Relaxed crystal structures

CoMn2F6 (P-1), relaxed in r2SCAN+U:
{"group": "P-1", "cell": {"a": 9.274, "b": 6.222, "c": 4.461, "alpha": 90.44, "beta": 90.24, "gamma": 61.68}, "sites": [["Co", "2i", 0.1715, 0.7358, 0.0015], ["Mn", "2i", 0.5063, 0.7381, 0.5165], ["Mn", "2i", 0.8461, 0.7663, 0.5127], ["F", "2i", 0.2782, 0.8918, 0.263], ["F", "2i", 0.6189, 0.9139, 0.2872], ["F", "2i", 0.9459, 0.9236, 0.2148], ["F", "2i", 0.2691, 0.4168, 0.2448], ["F", "2i", 0.6143, 0.4207, 0.2461], ["F", "2i", 0.9337, 0.4235, 0.2623]]}

CoMnF4 (Cm), relaxed in r2SCAN+U:
{"group": "Cm", "cell": {"a": 15.047, "b": 3.265, "c": 9.222, "beta": 99.46}, "sites": [["Co", "2a", 0, 0, 0], ["Co", "2a", 0.0034, 0, 0.4912], ["Co", "2a", 0.6612, 0, 0.2847], ["Mn", "2a", 0.6637, 0, 0.7916], ["Mn", "2a", 0.3396, 0, 0.7012], ["Mn", "2a", 0.334, 0, 0.2037], ["F", "2a", 0.0883, 0, 0.188], ["F", "2a", 0.0902, 0, 0.6814], ["F", "2a", 0.9137, 0, 0.8101], ["F", "2a", 0.9088, 0, 0.3096], ["F", "2a", 0.5721, 0, 0.4258], ["F", "2a", 0.5695, 0, 0.9352], ["F", "2a", 0.4341, 0, 0.5576], ["F", "2a", 0.4299, 0, 0.063], ["F", "2a", 0.2397, 0, 0.3601], ["F", "2a", 0.249, 0, 0.8658], ["F", "2a", 0.7547, 0, 0.6303], ["F", "2a", 0.7475, 0, 0.1317]]}

Co2MnF6 (Cm), relaxed in r2SCAN+U:
{"group": "Cm", "cell": {"a": 14.886, "b": 3.237, "c": 4.674, "beta": 97.46}, "sites": [["Co", "2a", 0, 0, 0], ["Co", "2a", 0.6566, 0, 0.5649], ["Mn", "2a", 0.3351, 0, 0.4332], ["F", "2a", 0.0858, 0, 0.369], ["F", "2a", 0.9081, 0, 0.6443], ["F", "2a", 0.5684, 0, 0.8581], ["F", "2a", 0.4298, 0, 0.1383], ["F", "2a", 0.2328, 0, 0.7254], ["F", "2a", 0.7509, 0, 0.2795]]}

CoMnF4 (Cmmm), relaxed in HSE06:
{"group": "Cmmm", "cell": {"a": 6.792, "b": 6.818, "c": 3.25}, "sites": [["Co", "2a", 0, 0, 0], ["Mn", "2c", 0.5, 0, 0.5], ["F", "4g", 0.2985, 0, 0], ["F", "4j", 0, 0.1895, 0.5]]}

CoMnF4 (P2/m), relaxed in r2SCAN+U:
{"group": "P2/m", "cell": {"a": 10.399, "b": 3.269, "c": 4.476, "beta": 104.76}, "sites": [["Co", "1a", 0, 0, 0], ["Co", "1g", 0.5, 0, 0.5], ["Mn", "2n", 0.2478, 0.5, 0.6448], ["F", "2m", 0.1347, 0, 0.4086], ["F", "2n", 0.1045, 0.5, 0.8968], ["F", "2m", 0.3769, 0, 0.7973], ["F", "2n", 0.3791, 0.5, 0.332]]}
